Relaxed structures from a DFT study of HfCp2Me2 adsorbed on Si0.5Ge0.5(100)-(2×1), with one H on each dimer atom

They can include metastable forms and reference structures, such as a clean host or a free molecule. Learned potentials proposed many of the starting structures, and made any amorphous part.

A slab (C12Ge28H40HfSi28), relaxed in r2SCAN+rVV10 with the first 32 atoms held:
109
Lattice="11.0667 0 0 0 11.0667 0 0 0 32" pbc="T T F"
H 3.598 0.842 5.015
H 9.121 0.841 5.006
H 4.704 1.916 5.021
H 10.257 1.954 5.036
H 0.807 3.582 5.037
H 6.372 3.599 5.017
H 1.93 4.685 5.029
H 7.483 4.721 5.046
H 9.133 6.326 5.044
H 3.584 6.371 5
H 4.724 7.489 5.036
H 10.237 7.505 5.044
H 0.831 9.102 5.049
H 6.342 9.119 5.042
H 1.928 10.234 5.017
H 7.467 10.225 5.018
Ge 2.767 0 5.959
Ge 8.3 0 5.959
Si 0 2.767 5.959
Ge 5.533 2.767 5.959
Ge 2.767 5.533 5.959
Si 8.3 5.533 5.959
Si 0 8.3 5.959
Si 5.533 8.3 5.959
Si 1.383 1.383 7.343
Ge 6.917 1.383 7.343
Si 4.15 4.15 7.343
Ge 9.683 4.15 7.343
Si 1.383 6.917 7.343
Si 6.917 6.917 7.343
Ge 4.15 9.683 7.343
Ge 9.683 9.683 7.343
Si 2.725 2.807 8.677
Si 0.051 5.513 8.703
Ge 5.532 5.533 8.721
Ge 2.754 8.275 8.739
Si 8.259 8.303 8.69
Si 5.549 11.048 8.715
Ge 11.064 0.045 8.76
Ge 8.331 2.741 8.785
Ge 4.12 1.386 9.988
Ge 9.669 6.9 9.987
Si 1.369 4.131 10.138
Si 6.932 4.162 10.059
Si 1.394 9.697 10.051
Si 9.714 1.4 10.226
Ge 4.159 6.916 10.221
Ge 6.905 9.668 10.169
Si 2.769 11.049 11.347
Ge 5.535 2.78 11.371
Si 8.282 5.542 11.351
Ge 11.058 8.322 11.367
Si 0.034 2.767 11.576
Ge 2.727 5.494 11.626
Si 5.532 8.305 11.634
Ge 8.34 11.063 11.634
Si 1.454 1.28 12.803
Si 6.988 6.84 12.829
Si 4.077 9.77 12.834
Ge 6.833 1.442 12.936
Ge 9.629 4.238 12.852
Ge 1.288 6.989 12.944
Si 9.781 9.612 12.906
Ge 4.226 4.08 12.96
Si 4.999 0.449 14.1
Ge 3.257 2.157 14.119
Si 6.075 5.086 14.111
Si 10.508 6.064 14.127
Ge 8.787 7.792 14.108
Ge 2.266 8.882 14.136
Si 0.508 10.595 14.067
Ge 7.78 3.326 14.171
H 5.337 0.042 15.497
H 5.756 5.527 15.5
H 10.812 5.679 15.532
H 8.36 8.157 15.539
H 0.156 11.02 15.455
H 2.809 2.463 15.553
H 8.19 2.989 15.614
H 2.666 4.928 15.636
H 2.668 8.558 15.582
H 0.475 3.405 16.049
H 5.004 3.428 16.47
C 2.686 5.404 16.624
H 3.598 6.007 16.67
H 1.831 6.09 16.657
C 0.489 3.269 17.12
H 1.414 1.259 17.35
C 4.807 3.304 17.524
H 3.906 1.274 17.625
C 1.001 2.145 17.807
H 10.682 5.17 17.875
C 4.211 2.177 18.131
C 0.029 4.194 18.082
Hf 2.543 4.024 18.394
H 5.484 5.242 18.375
C 5.067 4.259 18.53
C 0.849 2.377 19.198
C 0.242 3.641 19.363
C 4.105 2.437 19.52
H 1.494 6.295 19.682
C 4.643 3.722 19.765
H 3.258 6.334 19.828
C 2.378 5.684 19.892
H 1.13 1.698 19.988
H 3.706 1.764 20.263
H 0.008 4.115 20.303
H 4.693 4.217 20.721
H 2.299 5.36 20.936

A slab (C12Ge28H40HfSi28), relaxed in r2SCAN+rVV10 with the first 32 atoms held:
109
Lattice="11.0667 0 0 0 11.0667 0 0 0 32" pbc="T T F"
H 3.598 0.842 5.015
H 9.121 0.841 5.006
H 4.704 1.916 5.021
H 10.257 1.954 5.036
H 0.807 3.582 5.037
H 6.372 3.599 5.017
H 1.93 4.685 5.029
H 7.483 4.721 5.046
H 9.133 6.326 5.044
H 3.584 6.371 5
H 4.724 7.489 5.036
H 10.237 7.505 5.044
H 0.831 9.102 5.049
H 6.342 9.119 5.042
H 1.928 10.234 5.017
H 7.467 10.225 5.018
Ge 2.767 0 5.959
Ge 8.3 0 5.959
Si 0 2.767 5.959
Ge 5.533 2.767 5.959
Ge 2.767 5.533 5.959
Si 8.3 5.533 5.959
Si 0 8.3 5.959
Si 5.533 8.3 5.959
Si 1.383 1.383 7.343
Ge 6.917 1.383 7.343
Si 4.15 4.15 7.343
Ge 9.683 4.15 7.343
Si 1.383 6.917 7.343
Si 6.917 6.917 7.343
Ge 4.15 9.683 7.343
Ge 9.683 9.683 7.343
Si 2.725 2.808 8.675
Si 0.053 5.513 8.701
Ge 5.533 5.533 8.723
Ge 2.754 8.276 8.741
Si 8.259 8.303 8.688
Si 5.549 11.047 8.713
Ge 11.064 0.044 8.762
Ge 8.331 2.741 8.787
Ge 4.119 1.385 9.984
Ge 9.67 6.901 9.983
Si 1.371 4.132 10.136
Si 6.932 4.162 10.063
Si 1.395 9.697 10.056
Si 9.713 1.399 10.228
Ge 4.16 6.918 10.225
Ge 6.904 9.666 10.167
Si 2.77 11.054 11.349
Ge 5.531 2.775 11.371
Si 8.286 5.544 11.35
Ge 11.057 8.318 11.367
Si 0.037 2.769 11.572
Ge 2.728 5.494 11.628
Si 5.534 8.307 11.64
Ge 8.336 11.057 11.632
Si 1.456 1.288 12.804
Ge 9.64 4.242 12.846
Si 6.996 6.841 12.831
Si 4.08 9.778 12.839
Ge 6.824 1.43 12.934
Ge 1.285 6.984 12.948
Si 9.777 9.607 12.905
Ge 4.223 4.075 12.961
Si 4.99 0.454 14.121
Ge 3.245 2.168 14.14
Ge 7.79 3.314 14.147
Si 6.09 5.069 14.091
Si 10.518 6.05 14.148
Ge 8.796 7.785 14.118
Ge 2.252 8.894 14.118
Si 0.499 10.604 14.057
H 5.336 0.039 15.512
H 5.788 5.482 15.49
H 10.832 5.646 15.548
H 8.36 8.167 15.542
H 0.159 11.02 15.451
H 2.785 2.489 15.569
H 8.19 2.985 15.596
H 3.382 5.626 15.631
H 2.634 8.593 15.572
H 4.892 7.789 16.06
H 4.926 3.285 16.474
H 2.248 4.741 16.647
C 2.888 5.628 16.61
H 2.236 6.509 16.63
C 5.059 7.757 17.127
H 7.027 6.733 17.289
C 4.971 3.459 17.539
H 7.011 4.295 17.819
C 6.176 7.184 17.775
H 3.223 8.709 17.944
C 4.184 8.249 18.119
H 2.952 2.821 18.221
C 6.063 4.006 18.245
Hf 4.246 5.725 18.399
C 3.931 3.208 18.462
C 5.992 7.332 19.173
C 4.762 7.994 19.382
C 5.695 4.098 19.611
C 4.38 3.593 19.742
H 2.017 6.888 19.664
H 1.879 5.128 19.788
C 2.576 5.97 19.873
H 6.679 7.009 19.94
H 4.326 8.239 20.337
H 6.316 4.466 20.413
H 3.811 3.538 20.656
H 2.886 6.019 20.923

A slab (C12Ge28H40HfSi28), relaxed in r2SCAN+rVV10 with the first 32 atoms held:
109
Lattice="11.0667 0 0 0 11.0667 0 0 0 32" pbc="T T F"
H 3.598 0.842 5.015
H 9.121 0.841 5.006
H 4.704 1.916 5.021
H 10.257 1.954 5.036
H 0.807 3.582 5.037
H 6.372 3.599 5.017
H 1.93 4.685 5.029
H 7.483 4.721 5.046
H 9.133 6.326 5.044
H 3.584 6.371 5
H 4.724 7.489 5.036
H 10.237 7.505 5.044
H 0.831 9.102 5.049
H 6.342 9.119 5.042
H 1.928 10.234 5.017
H 7.467 10.225 5.018
Ge 2.767 0 5.959
Ge 8.3 0 5.959
Si 0 2.767 5.959
Ge 5.533 2.767 5.959
Ge 2.767 5.533 5.959
Si 8.3 5.533 5.959
Si 0 8.3 5.959
Si 5.533 8.3 5.959
Si 1.383 1.383 7.343
Ge 6.917 1.383 7.343
Si 4.15 4.15 7.343
Ge 9.683 4.15 7.343
Si 1.383 6.917 7.343
Si 6.917 6.917 7.343
Ge 4.15 9.683 7.343
Ge 9.683 9.683 7.343
Si 2.725 2.809 8.674
Si 0.051 5.513 8.704
Ge 5.531 5.533 8.719
Ge 2.753 8.277 8.741
Si 8.261 8.303 8.688
Si 5.55 11.047 8.715
Ge 11.065 0.044 8.758
Ge 8.332 2.74 8.786
Ge 4.12 1.389 9.983
Ge 9.668 6.902 9.989
Si 1.371 4.13 10.138
Si 6.93 4.162 10.055
Si 1.395 9.7 10.054
Si 9.718 1.398 10.226
Ge 4.159 6.915 10.221
Ge 6.909 9.666 10.168
Si 8.274 5.543 11.348
Si 2.768 11.06 11.346
Ge 5.533 2.782 11.368
Ge 11.059 8.323 11.37
Si 0.041 2.762 11.577
Ge 2.731 5.49 11.627
Si 5.538 8.3 11.631
Ge 8.346 11.059 11.632
Si 1.462 1.284 12.821
Ge 9.626 4.233 12.834
Si 6.984 6.835 12.839
Si 4.085 9.775 12.815
Ge 6.834 1.438 12.924
Ge 1.29 6.986 12.944
Si 9.786 9.613 12.914
Ge 4.229 4.078 12.965
Si 5.005 0.444 14.095
Ge 3.274 2.16 14.136
Si 6.072 5.078 14.124
Si 10.499 6.052 14.111
Ge 8.787 7.79 14.109
Ge 2.28 8.888 14.116
Si 0.514 10.595 14.079
Ge 7.78 3.321 14.155
H 5.35 0.024 15.486
H 5.752 5.494 15.52
H 10.792 5.641 15.511
H 8.37 8.146 15.546
H 0.177 11.007 15.474
H 2.865 2.465 15.581
H 8.199 2.969 15.592
H 2.144 5.474 15.604
H 2.718 8.577 15.555
H 0.649 3.301 16.062
H 0.599 7.816 16.456
H 3.306 4.613 16.605
C 2.643 5.486 16.581
H 3.273 6.381 16.609
C 0.503 3.33 17.131
H 9.584 4.312 17.333
C 0.548 7.637 17.519
C 10.454 3.88 17.802
H 9.586 6.764 17.776
H 2.375 2.418 17.912
C 1.409 2.858 18.106
C 10.526 7.067 18.212
H 2.549 8.305 18.224
Hf 1.301 5.38 18.382
C 1.574 7.902 18.453
C 10.671 3.741 19.196
C 0.852 3.104 19.38
H 3.575 4.277 19.628
C 10.881 6.98 19.583
H 3.669 6.041 19.739
C 1.119 7.506 19.728
C 2.995 5.182 19.837
H 9.994 4.049 19.977
H 1.313 2.869 20.327
H 10.257 6.6 20.377
H 1.678 7.567 20.648
H 2.698 5.132 20.891

A slab (C12Ge28H40HfSi28), relaxed in r2SCAN+rVV10 with the first 32 atoms held:
109
Lattice="11.0667 0 0 0 11.0667 0 0 0 32" pbc="T T F"
H 3.598 0.842 5.015
H 9.121 0.841 5.006
H 4.704 1.916 5.021
H 10.257 1.954 5.036
H 0.807 3.582 5.037
H 6.372 3.599 5.017
H 1.93 4.685 5.029
H 7.483 4.721 5.046
H 9.133 6.326 5.044
H 3.584 6.371 5
H 4.724 7.489 5.036
H 10.237 7.505 5.044
H 0.831 9.102 5.049
H 6.342 9.119 5.042
H 1.928 10.234 5.017
H 7.467 10.225 5.018
Ge 2.767 0 5.959
Ge 8.3 0 5.959
Si 0 2.767 5.959
Ge 5.533 2.767 5.959
Ge 2.767 5.533 5.959
Si 8.3 5.533 5.959
Si 0 8.3 5.959
Si 5.533 8.3 5.959
Si 1.383 1.383 7.343
Ge 6.917 1.383 7.343
Si 4.15 4.15 7.343
Ge 9.683 4.15 7.343
Si 1.383 6.917 7.343
Si 6.917 6.917 7.343
Ge 4.15 9.683 7.343
Ge 9.683 9.683 7.343
Si 2.725 2.806 8.675
Si 0.05 5.513 8.703
Ge 5.535 5.531 8.722
Ge 2.753 8.278 8.742
Si 8.258 8.304 8.688
Si 5.551 11.047 8.714
Ge 11.061 0.047 8.76
Ge 8.332 2.741 8.788
Ge 4.122 1.385 9.983
Ge 9.663 6.898 9.986
Si 1.366 4.126 10.134
Si 6.933 4.161 10.065
Si 1.391 9.702 10.053
Si 9.712 1.398 10.233
Ge 4.163 6.917 10.22
Ge 6.908 9.668 10.17
Si 2.767 11.059 11.345
Ge 5.537 2.771 11.373
Si 8.279 5.544 11.36
Ge 11.048 8.325 11.361
Si 0.034 2.765 11.581
Ge 2.729 5.488 11.612
Si 5.541 8.304 11.636
Ge 8.338 11.06 11.645
Si 1.463 1.29 12.814
Si 6.991 6.842 12.847
Si 4.08 9.775 12.819
Ge 4.221 4.073 12.95
Ge 9.631 4.239 12.857
Ge 1.283 6.981 12.917
Si 9.777 9.602 12.918
Ge 6.825 1.434 12.953
Si 0.527 10.579 14.046
Si 4.978 0.447 14.109
Si 6.054 5.086 14.113
Si 10.525 6.054 14.135
Ge 8.795 7.782 14.135
Ge 2.276 8.865 14.107
Ge 3.252 2.177 14.153
Ge 7.766 3.339 14.164
H 0.207 10.988 15.442
H 5.713 5.495 15.508
H 10.885 5.658 15.527
H 5.299 11.061 15.491
H 2.818 2.516 15.587
H 8.173 3.024 15.613
H 8.368 8.153 15.562
H 2.67 8.537 15.557
H 8.893 0.558 15.707
H 10.707 2.35 15.928
C 8.591 0.224 16.688
H 6.66 1.284 17.006
C 10.922 2.494 16.977
H 10.254 9.929 17.294
C 7.403 0.588 17.361
H 9.906 4.42 17.437
H 1.073 0.696 17.494
C 9.31 10.398 17.526
C 0.61 1.621 17.803
C 10.518 3.595 17.765
H 7.425 3.617 18.004
C 7.386 10.991 18.607
Hf 9.329 1.556 18.663
C 8.556 10.21 18.707
C 7.765 3.143 18.932
C 0.671 2.189 19.095
C 11.016 3.402 19.072
H 6.629 0.03 19.369
H 6.877 2.72 19.414
H 8.144 3.945 19.574
H 8.841 9.602 19.551
H 10.841 4.05 19.918
H 1.157 1.759 19.956
C 9.545 1.046 20.833
H 10.272 0.254 21.049
H 8.585 0.712 21.241
H 9.861 1.927 21.402
